Relaxed structures from a DFT study of interstitial H at the coincidence interface of tetragonal MoSi2(110) with Ru(0001)

They can include metastable forms and reference structures, such as a clean host or a free molecule. Learned potentials proposed many of the starting structures, and made any amorphous part.

A slab (HMo42Ru76Si84), relaxed in r2SCAN with the first 40 atoms held:
203
Lattice="11.2827 3.9183 0 2.2264 11.755 0 0 0 32.8" pbc="T T F"
Ru 11.174 4.045 12.641
Ru 4.517 6.763 12.632
Ru 7.718 11.385 12.621
Ru 8.414 4.146 12.697
Ru 5.794 4.339 12.726
Ru 3.049 4.601 12.699
Ru 10.044 6.391 12.733
Ru 10.327 11.201 12.713
Ru 9.198 13.716 12.724
Ru 4.152 2.087 12.823
Ru 1.459 2.294 12.751
Ru 1.868 7.049 12.75
Ru 11.603 8.72 12.773
Ru 8.821 8.961 12.766
Ru 7.291 6.722 12.864
Ru 6.128 9.218 12.923
Ru 3.401 9.275 12.852
Ru 4.854 11.588 12.882
Ru 11.992 13.379 12.906
Si 9.343 4.796 14.847
Si 4.746 4.825 14.857
Si 2.537 6.048 14.893
Si 11.501 6.079 14.883
Si 4.74 10 14.894
Si 9.266 10.03 14.899
Si 9.257 12.56 14.854
Si 2.491 0.957 14.975
Mo 2.497 3.477 15.039
Mo 4.809 7.426 15.013
Si 2.464 8.647 14.961
Si 7.117 8.63 14.982
Mo 2.495 11.251 15.018
Mo 6.958 11.342 15.02
Mo 11.532 11.267 15.026
Si 4.84 2.19 15.078
Mo 7.038 3.479 15.077
Si 7.064 5.976 15.079
Mo 9.29 7.379 15.06
Si 11.446 14.008 15.076
Si 11.501 8.676 15.174
Ru 1.372 0.729 6.511
Ru 5.635 2.796 6.507
Ru 2.915 2.999 6.505
Ru 9.909 4.867 6.518
Ru 7.189 5.072 6.51
Ru 4.447 5.258 6.515
Ru 1.715 5.476 6.504
Ru 11.454 7.127 6.506
Ru 8.716 7.33 6.509
Ru 5.991 7.542 6.51
Ru 3.256 7.749 6.511
Ru 10.263 9.6 6.507
Ru 7.521 9.809 6.509
Ru 4.792 10.016 6.5
Ru 2.057 10.22 6.51
Ru 11.8 11.878 6.505
Ru 9.079 12.08 6.518
Ru 6.333 12.277 6.51
Ru 10.61 14.334 6.508
Ru 4.211 2.101 8.541
Ru 1.479 2.312 8.54
Ru 11.229 3.955 8.535
Ru 8.477 4.163 8.547
Ru 5.771 4.367 8.541
Ru 3.005 4.572 8.527
Ru 10.03 6.458 8.531
Ru 7.293 6.657 8.547
Ru 4.568 6.859 8.534
Ru 1.827 7.06 8.541
Ru 11.568 8.707 8.527
Ru 8.835 8.914 8.539
Ru 6.091 9.121 8.54
Ru 3.371 9.335 8.532
Ru 10.39 11.171 8.528
Ru 7.628 11.384 8.539
Ru 4.909 11.586 8.538
Ru 11.926 13.449 8.547
Ru 9.183 13.671 8.54
Ru 1.383 0.717 10.646
Ru 2.902 2.999 10.631
Ru 9.895 4.87 10.579
Ru 4.45 5.242 10.569
Ru 8.72 7.341 10.645
Ru 3.259 7.77 10.639
Ru 7.504 9.788 10.649
Ru 11.8 11.869 10.638
Ru 9.089 12.091 10.573
Ru 5.611 2.781 10.662
Ru 7.18 5.116 10.667
Ru 1.713 5.49 10.664
Ru 11.46 7.13 10.671
Ru 5.987 7.553 10.669
Ru 10.257 9.593 10.675
Ru 4.79 10.015 10.657
Ru 2.063 10.216 10.676
Ru 6.318 12.282 10.669
Ru 10.644 14.311 10.664
Si 3.641 4.119 17.244
Si 8.167 4.116 17.249
Si 3.655 6.745 17.22
Si 5.895 8.041 17.247
Si 5.88 10.654 17.227
Si 10.405 10.654 17.244
Si 3.61 11.945 17.231
Si 12.649 11.95 17.247
Si 8.12 11.956 17.227
Mo 3.637 1.513 17.258
Si 1.382 2.815 17.253
Si 5.926 2.826 17.281
Mo 1.394 5.433 17.265
Mo 5.893 5.433 17.271
Mo 10.424 5.419 17.273
Si 8.168 6.734 17.267
Si 10.381 8.025 17.3
Mo 3.636 9.337 17.252
Mo 8.139 9.357 17.255
Mo 10.393 13.243 17.263
Si 12.667 14.566 17.259
Si 4.762 2.153 19.519
Mo 2.515 3.471 19.52
Mo 7.036 3.465 19.524
Si 4.78 4.78 19.523
Si 9.302 4.776 19.517
Si 2.506 6.076 19.526
Si 7.013 6.072 19.517
Si 11.533 6.068 19.514
Mo 4.765 7.385 19.523
Mo 9.279 7.387 19.529
Si 2.516 8.696 19.508
Si 7.028 8.703 19.512
Si 11.554 8.699 19.522
Si 4.747 9.99 19.507
Si 9.261 9.995 19.519
Mo 2.496 11.299 19.521
Mo 7.011 11.303 19.516
Mo 11.53 11.301 19.523
Si 4.758 12.614 19.519
Si 9.275 12.612 19.519
Si 11.51 13.903 19.511
Mo 3.649 1.507 21.771
Si 1.399 2.815 21.783
Si 5.914 2.817 21.781
Si 3.636 4.111 21.785
Si 8.156 4.115 21.784
Mo 1.383 5.425 21.783
Mo 5.899 5.424 21.782
Mo 10.417 5.426 21.779
Si 3.646 6.737 21.783
Si 8.159 6.735 21.787
Si 5.884 8.034 21.779
Si 10.403 8.034 21.785
Mo 3.631 9.344 21.778
Mo 8.146 9.345 21.781
Si 5.891 10.658 21.78
Si 10.409 10.655 21.781
Si 3.614 11.95 21.781
Si 8.127 11.953 21.781
Si 12.651 11.952 21.78
Mo 10.394 13.261 21.779
Si 12.657 14.571 21.779
Mo 2.52 3.46 24.034
Mo 7.037 3.469 24.023
Mo 4.765 7.385 24.025
Mo 9.282 7.385 24.025
Mo 2.491 11.3 24.021
Mo 7.008 11.309 24.033
Mo 11.53 11.302 24.024
Si 4.772 2.156 24.061
Si 4.788 4.781 24.069
Si 9.306 4.782 24.068
Si 2.494 6.069 24.062
Si 7.01 6.069 24.067
Si 11.527 6.068 24.068
Si 2.519 8.701 24.064
Si 7.034 8.7 24.062
Si 11.553 8.7 24.063
Si 4.741 9.988 24.066
Si 9.258 9.988 24.061
Si 4.756 12.612 24.061
Si 9.284 12.619 24.066
Si 11.505 13.904 24.066
Mo 1.383 5.426 26.215
Mo 5.901 5.424 26.224
Mo 10.419 5.425 26.224
Mo 3.628 9.345 26.222
Mo 8.147 9.345 26.214
Mo 10.393 13.261 26.223
Mo 3.651 1.506 26.268
Si 1.423 2.836 26.312
Si 5.929 2.825 26.295
Si 3.606 4.102 26.313
Si 8.129 4.096 26.303
Si 3.666 6.744 26.294
Si 8.184 6.743 26.295
Si 5.862 8.026 26.294
Si 10.387 8.018 26.294
Si 5.922 10.666 26.312
Si 10.425 10.669 26.293
Si 3.599 11.943 26.293
Si 8.106 11.933 26.31
Si 12.628 11.946 26.293
Si 12.682 14.59 26.302
H 3.655 1.509 28.019

A slab (HMo42Ru76Si84), relaxed in r2SCAN with the first 40 atoms held:
203
Lattice="11.2827 3.9183 0 2.2264 11.755 0 0 0 32.8" pbc="T T F"
Ru 11.174 4.045 12.641
Ru 4.517 6.763 12.632
Ru 7.718 11.385 12.621
Ru 8.414 4.146 12.697
Ru 5.794 4.339 12.726
Ru 3.049 4.601 12.699
Ru 10.044 6.391 12.733
Ru 10.327 11.201 12.713
Ru 9.198 13.716 12.724
Ru 4.152 2.087 12.823
Ru 1.459 2.294 12.751
Ru 1.868 7.049 12.75
Ru 11.603 8.72 12.773
Ru 8.821 8.961 12.766
Ru 7.291 6.722 12.864
Ru 6.128 9.218 12.923
Ru 3.401 9.275 12.852
Ru 4.854 11.588 12.882
Ru 11.992 13.379 12.906
Si 9.343 4.796 14.847
Si 4.746 4.825 14.857
Si 2.537 6.048 14.893
Si 11.501 6.079 14.883
Si 4.74 10 14.894
Si 9.266 10.03 14.899
Si 9.257 12.56 14.854
Si 2.491 0.957 14.975
Mo 2.497 3.477 15.039
Mo 4.809 7.426 15.013
Si 2.464 8.647 14.961
Si 7.117 8.63 14.982
Mo 2.495 11.251 15.018
Mo 6.958 11.342 15.02
Mo 11.532 11.267 15.026
Si 4.84 2.19 15.078
Mo 7.038 3.479 15.077
Si 7.064 5.976 15.079
Mo 9.29 7.379 15.06
Si 11.446 14.008 15.076
Si 11.501 8.676 15.174
Ru 1.372 0.729 6.511
Ru 5.635 2.796 6.507
Ru 2.914 2.999 6.505
Ru 9.909 4.867 6.518
Ru 7.189 5.071 6.51
Ru 4.447 5.258 6.515
Ru 1.715 5.476 6.504
Ru 11.454 7.127 6.506
Ru 8.716 7.33 6.509
Ru 5.991 7.542 6.51
Ru 3.256 7.749 6.511
Ru 10.263 9.6 6.506
Ru 7.521 9.809 6.509
Ru 4.792 10.016 6.499
Ru 2.057 10.22 6.51
Ru 11.8 11.878 6.505
Ru 9.079 12.08 6.518
Ru 6.332 12.277 6.51
Ru 10.61 14.334 6.508
Ru 4.211 2.101 8.541
Ru 1.479 2.312 8.54
Ru 11.229 3.955 8.535
Ru 8.477 4.163 8.547
Ru 5.771 4.367 8.541
Ru 3.005 4.572 8.527
Ru 10.03 6.458 8.531
Ru 7.293 6.657 8.547
Ru 4.568 6.859 8.534
Ru 1.827 7.06 8.541
Ru 11.568 8.707 8.527
Ru 8.835 8.914 8.539
Ru 6.091 9.121 8.54
Ru 3.371 9.335 8.532
Ru 10.39 11.171 8.528
Ru 7.628 11.384 8.539
Ru 4.909 11.585 8.537
Ru 11.926 13.449 8.547
Ru 9.183 13.671 8.54
Ru 1.383 0.717 10.646
Ru 2.902 2.999 10.631
Ru 9.895 4.87 10.579
Ru 4.45 5.242 10.569
Ru 8.72 7.341 10.645
Ru 3.259 7.77 10.639
Ru 7.504 9.788 10.649
Ru 11.8 11.869 10.638
Ru 9.089 12.091 10.573
Ru 5.611 2.781 10.662
Ru 7.18 5.116 10.667
Ru 1.713 5.49 10.664
Ru 11.46 7.13 10.671
Ru 5.987 7.553 10.669
Ru 10.257 9.593 10.675
Ru 4.789 10.015 10.657
Ru 2.063 10.216 10.676
Ru 6.318 12.281 10.669
Ru 10.644 14.311 10.664
Si 3.641 4.119 17.244
Si 8.167 4.116 17.25
Si 3.655 6.745 17.219
Si 5.895 8.041 17.247
Si 5.88 10.654 17.226
Si 10.405 10.655 17.245
Si 3.611 11.944 17.231
Si 12.649 11.95 17.247
Si 8.121 11.956 17.226
Mo 3.638 1.512 17.257
Si 1.383 2.815 17.253
Si 5.926 2.826 17.281
Mo 1.395 5.432 17.265
Mo 5.894 5.433 17.271
Mo 10.424 5.419 17.274
Si 8.169 6.734 17.267
Si 10.382 8.025 17.3
Mo 3.636 9.337 17.252
Mo 8.139 9.358 17.256
Mo 10.393 13.244 17.262
Si 12.667 14.566 17.259
Si 4.764 2.154 19.518
Mo 2.519 3.465 19.52
Mo 7.037 3.466 19.525
Si 4.781 4.78 19.522
Si 9.302 4.777 19.518
Si 2.505 6.076 19.526
Si 7.014 6.073 19.516
Si 11.534 6.068 19.514
Mo 4.766 7.385 19.522
Mo 9.28 7.387 19.528
Si 2.517 8.695 19.508
Si 7.029 8.703 19.512
Si 11.555 8.7 19.523
Si 4.748 9.99 19.507
Si 9.262 9.995 19.518
Mo 2.497 11.299 19.522
Mo 7.01 11.306 19.518
Mo 11.53 11.303 19.521
Si 4.758 12.613 19.518
Si 9.276 12.612 19.52
Si 11.511 13.903 19.512
Mo 3.65 1.508 21.781
Si 1.397 2.821 21.783
Si 5.914 2.817 21.782
Si 3.634 4.117 21.784
Si 8.156 4.115 21.785
Mo 1.384 5.426 21.773
Mo 5.9 5.424 21.781
Mo 10.418 5.426 21.78
Si 3.648 6.738 21.782
Si 8.16 6.735 21.786
Si 5.886 8.034 21.779
Si 10.402 8.034 21.784
Mo 3.63 9.344 21.779
Mo 8.148 9.344 21.779
Si 5.892 10.654 21.779
Si 10.414 10.652 21.783
Si 12.652 11.949 21.781
Si 3.615 11.951 21.782
Si 8.132 11.951 21.779
Mo 10.396 13.261 21.781
Si 12.659 14.571 21.779
Mo 2.514 3.472 24.034
Mo 7.035 3.465 24.025
Mo 4.77 7.388 24.022
Mo 9.28 7.382 24.023
Mo 2.496 11.303 24.024
Mo 7.013 11.304 24.023
Mo 11.535 11.297 24.033
Si 4.764 2.151 24.061
Si 4.789 4.783 24.068
Si 9.307 4.782 24.067
Si 2.505 6.075 24.062
Si 7.011 6.068 24.069
Si 11.529 6.07 24.069
Si 2.52 8.7 24.067
Si 7.038 8.701 24.067
Si 11.545 8.695 24.063
Si 4.742 9.987 24.064
Si 9.259 9.987 24.067
Si 4.767 12.618 24.061
Si 9.285 12.618 24.061
Si 11.509 13.905 24.062
Mo 3.652 1.507 26.214
Mo 5.898 5.426 26.225
Mo 10.417 5.427 26.224
Mo 3.633 9.343 26.223
Mo 8.15 9.345 26.224
Mo 10.397 13.262 26.215
Si 1.428 2.83 26.312
Si 5.93 2.832 26.294
Si 3.612 4.096 26.311
Si 8.133 4.108 26.295
Mo 1.384 5.425 26.268
Si 3.661 6.745 26.294
Si 8.188 6.754 26.304
Si 5.861 8.016 26.303
Si 10.388 8.025 26.295
Si 5.915 10.66 26.292
Si 10.437 10.674 26.311
Si 3.594 11.944 26.293
Si 8.118 11.937 26.292
Si 12.621 11.94 26.312
Si 12.681 14.58 26.294
H 1.383 5.421 28.019
